Relaxed surfaces of AlB2 (P6/mmm)

Miller indices refer to the conventional cell with roughly a = 3.0 Å, c = 3.3 Å. A slab's termination, or an adsorbate's site, needn't be the most stable one. Unless it was free, the lattice is the bulk crystal's, which may come from another functional.

A (11-22) slab (10 Al and 20 B atoms), relaxed in r2SCAN:
30
Lattice="4.4323 0 0 0 5.1847 0 0 0 23.8541" pbc="T T F"
B 2.318 0.818 7.038
B 2.318 4.366 7.038
Al 0.037 0 7.121
Al 3.473 2.592 7.288
B 1.191 1.741 8.008
B 1.191 3.443 8.008
Al 2.466 0 9.194
B 0.255 0.866 9.228
B 0.255 4.318 9.228
Al 1.438 2.592 10.16
B 3.631 1.728 10.285
B 3.631 3.456 10.285
Al 0.404 0 11.395
B 2.62 0.86 11.401
B 2.62 4.324 11.401
B 1.579 1.732 12.453
Al 3.796 2.592 12.459
B 1.579 3.453 12.453
B 0.568 0.864 13.569
B 0.568 4.321 13.569
Al 2.762 0 13.694
B 3.944 1.726 14.626
B 3.944 3.459 14.626
Al 1.734 2.592 14.66
B 3.009 0.851 15.846
B 3.009 4.334 15.846
Al 0.727 0 16.567
Al 4.162 2.592 16.733
B 1.881 1.774 16.817
B 1.881 3.411 16.817

A (10-11) slab (8 Al and 16 B atoms), relaxed in r2SCAN:
24
Lattice="2.9934 0 0 1.4967 4.1719 0 0 0 28.815" pbc="T T F"
B 1.497 0.909 7.125
Al 2.993 2.58 7.139
B 2.993 0.313 7.677
B 1.497 3.36 9.023
Al 1.497 1.003 9.334
B 2.993 2.82 9.697
B 2.993 1.73 11.045
Al 1.497 3.551 11.335
B 1.497 1.186 11.722
B 1.497 0.095 13.063
Al 2.993 1.915 13.389
B 1.497 3.726 13.735
B 1.497 2.637 15.08
Al 1.497 0.276 15.426
B 2.993 2.096 15.752
B 2.993 1.004 17.093
Al 1.497 2.811 17.48
B 1.497 0.46 17.77
B 2.993 3.542 19.118
Al 2.993 1.188 19.481
B 1.497 3.003 19.791
B 1.497 1.878 21.138
B 2.993 1.281 21.69
Al 2.993 3.782 21.676

A (11-20) slab (20 Al and 40 B atoms), relaxed in r2SCAN:
60
Lattice="5.1847 0 0 0 6.5376 0 0 0 28.8868" pbc="T T F"
Al 2.592 6.494 7.05
B 0.793 5.369 7.142
B 4.391 5.369 7.142
Al 0 0.778 7.718
Al 0 3.51 8.117
B 1.741 1.766 8.389
B 3.444 1.766 8.389
B 1.746 4.928 8.515
B 3.438 4.928 8.515
Al 2.592 3.266 9.768
Al 2.592 0.009 9.866
B 0.868 1.585 9.895
B 4.317 1.585 9.895
B 0.864 4.866 10.006
B 4.321 4.866 10.006
Al 0 6.455 11.33
B 1.729 1.526 11.402
B 3.456 1.526 11.402
Al 0 3.168 11.357
B 1.728 4.761 11.498
B 3.457 4.761 11.498
B 0.862 1.471 12.897
B 4.323 1.471 12.897
Al 2.592 3.108 12.925
Al 2.592 6.372 12.926
B 0.861 4.73 12.995
B 4.323 4.73 12.995
B 1.728 1.453 14.397
B 3.457 1.453 14.397
Al 0 3.089 14.448
Al 0 6.358 14.439
B 1.728 4.722 14.489
B 3.457 4.722 14.489
B 0.861 1.461 15.892
B 4.323 1.461 15.892
Al 2.592 3.103 15.96
B 0.862 4.74 15.99
B 4.323 4.74 15.99
Al 2.592 6.377 15.962
B 1.728 1.493 17.389
B 3.457 1.493 17.389
B 1.729 4.795 17.485
B 3.456 4.795 17.485
Al 0 6.437 17.53
Al 0 3.186 17.557
B 0.864 1.598 18.88
B 4.321 1.598 18.88
Al 2.592 3.278 19.021
B 0.868 4.854 18.992
B 4.317 4.854 18.992
Al 2.592 6.535 19.119
B 1.746 1.66 20.372
B 3.438 1.66 20.372
B 1.741 5.035 20.498
B 3.444 5.035 20.498
Al 0 0.241 20.77
Al 0 4.046 21.169
B 0.793 2.1 21.744
B 4.391 2.1 21.744
Al 2.592 3.225 21.837

A (11-23) slab (24 Al and 48 B atoms), relaxed in r2SCAN:
72
Lattice="5.1847 0 0 0 11.1077 0 0 0 24.4906" pbc="T T F"
B 0.801 11.074 7.125
B 4.383 11.074 7.125
Al 2.592 5.183 7.418
Al 2.592 7.772 7.422
Al 2.592 0.956 7.639
Al 0 1.963 7.592
B 0.839 4.071 7.873
B 4.346 4.071 7.873
B 1.737 9.802 7.859
B 3.448 9.802 7.859
Al 0 6.171 8.362
B 0.856 8.503 8.68
B 4.329 8.503 8.68
B 1.744 2.886 8.778
B 3.44 2.886 8.778
Al 0 10.659 9.182
B 1.732 7.263 9.568
B 3.452 7.263 9.568
B 0.865 1.712 9.74
B 4.32 1.712 9.74
Al 2.592 9.473 9.985
Al 0 3.911 10.059
B 1.728 0.467 10.549
B 3.457 0.467 10.549
B 0.866 6.058 10.488
B 4.319 6.058 10.488
Al 2.592 2.736 10.875
Al 0 8.178 10.894
B 1.727 4.85 11.37
B 3.458 4.85 11.37
B 0.862 10.334 11.395
B 4.322 10.334 11.395
Al 2.592 6.947 11.736
Al 0 1.45 11.834
B 1.731 9.093 12.206
B 3.454 9.093 12.206
B 0.861 3.66 12.285
B 4.323 3.66 12.285
Al 2.592 0.196 12.657
Al 0 5.806 12.755
B 1.73 2.419 13.095
B 3.455 2.419 13.095
B 0.866 7.903 13.121
B 4.319 7.903 13.121
Al 2.592 4.575 13.597
Al 0 10.017 13.615
B 0.865 1.179 13.942
B 4.32 1.179 13.942
B 1.727 6.695 14.003
B 3.458 6.695 14.003
Al 2.592 8.842 14.432
Al 0 3.28 14.506
B 1.728 11.041 14.751
B 3.457 11.041 14.751
B 0.86 5.49 14.922
B 4.325 5.49 14.922
Al 2.592 2.095 15.308
B 0.848 9.867 15.713
B 4.337 9.867 15.713
B 1.737 4.25 15.811
B 3.448 4.25 15.811
Al 2.592 6.583 16.129
B 0.855 2.951 16.631
B 4.329 2.951 16.631
B 1.754 8.682 16.618
B 3.431 8.682 16.618
Al 0 0.689 16.852
Al 2.592 10.79 16.898
Al 0 4.981 17.069
Al 0 7.571 17.073
B 1.791 1.679 17.365
B 3.394 1.679 17.365

A (21-33) slab (14 Al and 28 B atoms), relaxed in r2SCAN:
42
Lattice="4.4323 0 0 -1.0108 7.8549 0 0 0 23.6341" pbc="T T F"
B 0.398 6.307 7.163
B 0.297 4.66 7.308
Al 2.47 5.509 7.255
Al 2.445 0.3 7.727
Al 1.428 2.896 7.718
B 0.246 1.126 7.783
B -0.72 7.336 7.987
B 3.584 3.867 8.368
B 3.583 2.17 8.597
B 2.681 6.619 9.23
Al 0.437 5.722 9.34
B 2.653 4.898 9.448
B 2.614 1.479 9.888
Al 0.421 0.664 9.975
B 1.632 7.627 10.146
Al 3.815 3.327 10.65
B 1.603 4.193 10.626
B 1.587 2.49 10.841
B 0.597 6.924 11.344
Al 2.814 6.046 11.479
B 0.602 5.213 11.598
B 0.566 1.782 12.036
Al 2.786 0.948 12.155
B 0.57 0.071 12.29
B -0.42 4.505 12.793
B 3.997 2.802 13.008
Al 1.785 3.668 12.984
B 2.957 7.223 13.488
B 2.986 5.516 13.746
Al 0.746 6.33 13.659
B 2.947 2.097 14.186
Al 0.73 1.273 14.294
B 2.918 0.376 14.404
B 2.016 4.825 15.038
B 2.016 3.127 15.266
B 0.877 7.513 15.647
Al -0.261 4.098 15.917
B 0.922 5.868 15.851
Al 3.154 6.694 15.908
B 0.87 2.335 16.326
Al 3.13 1.486 16.379
B 0.769 0.687 16.471

A (11-21) slab (20 Al and 40 B atoms), relaxed in r2SCAN:
60
Lattice="5.1847 0 0 0 7.1903 0 0 0 27.5282" pbc="T T F"
Al 0 7.041 7.175
Al 2.592 0.781 7.391
B 0.82 1.949 7.663
B 4.365 1.949 7.663
B 1.748 5.782 7.662
B 3.437 5.782 7.662
Al 0 4.132 7.827
B 1.735 2.663 8.959
B 3.45 2.663 8.959
B 0.857 6.26 9.107
B 4.328 6.26 9.107
Al 2.592 4.744 9.44
Al 0 1.188 9.675
B 0.864 3.29 10.351
B 4.321 3.29 10.351
B 1.735 6.9 10.424
B 3.45 6.9 10.424
Al 2.592 1.794 10.933
Al 0 5.376 11.004
B 1.728 3.922 11.72
B 3.457 3.922 11.72
B 0.86 0.332 11.774
B 4.324 0.332 11.774
Al 0 2.455 12.388
Al 2.592 6.049 12.383
B 1.735 0.99 13.1
B 3.45 0.99 13.1
B 0.864 4.58 13.086
B 4.321 4.58 13.086
Al 2.592 3.101 13.739
Al 0 6.725 13.79
B 0.857 1.646 14.428
B 4.327 1.646 14.428
B 1.728 5.246 14.442
B 3.456 5.246 14.442
Al 2.592 0.18 15.14
Al 0 3.777 15.146
B 1.732 2.304 15.754
B 3.453 2.304 15.754
B 0.864 5.904 15.808
B 4.32 5.904 15.808
Al 2.592 4.45 16.524
Al 0 0.842 16.595
B 0.857 2.926 17.104
B 4.327 2.926 17.104
B 1.728 6.536 17.177
B 3.456 6.536 17.177
Al 2.592 1.447 17.853
Al 0 5.082 18.089
B 1.736 3.566 18.421
B 3.449 3.566 18.421
B 0.857 7.163 18.569
B 4.327 7.163 18.569
Al 2.592 5.694 19.702
B 1.773 0.687 19.865
B 3.412 0.687 19.865
B 0.845 4.044 19.866
B 4.34 4.044 19.866
Al 0 1.855 20.137
Al 2.592 2.785 20.353

A (11-23) slab (12 Al and 24 B atoms), relaxed in r2SCAN with the first 15 atoms held:
36
Lattice="5.1847 0 0 2.5923 5.5539 0 0 0 24.0502" pbc="T T F"
Al 5.185 3.848 10.043
B 1.728 0.466 10.484
B 3.456 0.466 10.484
Al 2.592 2.638 10.924
B 3.456 4.81 11.364
B 6.913 4.81 11.364
Al 5.185 1.428 11.805
B 4.321 3.6 12.245
B 6.049 3.6 12.245
Al 2.592 0.218 12.686
B 1.728 2.39 13.126
B 3.456 2.39 13.126
Al 2.592 4.562 13.567
B 0.864 1.18 14.007
B 4.321 1.18 14.007
B 3.394 5.428 7.132
B 6.976 5.428 7.132
Al 5.185 1.912 7.533
Al 2.592 0.858 7.683
B 4.343 4.116 7.831
B 6.026 4.116 7.831
B 1.741 2.883 8.709
B 3.444 2.883 8.709
Al 2.592 5.032 9.156
B 0.86 1.718 9.687
B 4.324 1.718 9.687
Al 5.185 3.311 14.467
B 4.326 5.507 14.868
B 6.044 5.507 14.868
B 3.443 4.273 15.74
B 6.926 4.273 15.74
Al 5.185 0.963 16.106
B 4.336 3.022 16.585
B 6.033 3.022 16.585
Al 5.185 4.98 17.037
Al 2.592 1.976 17.087
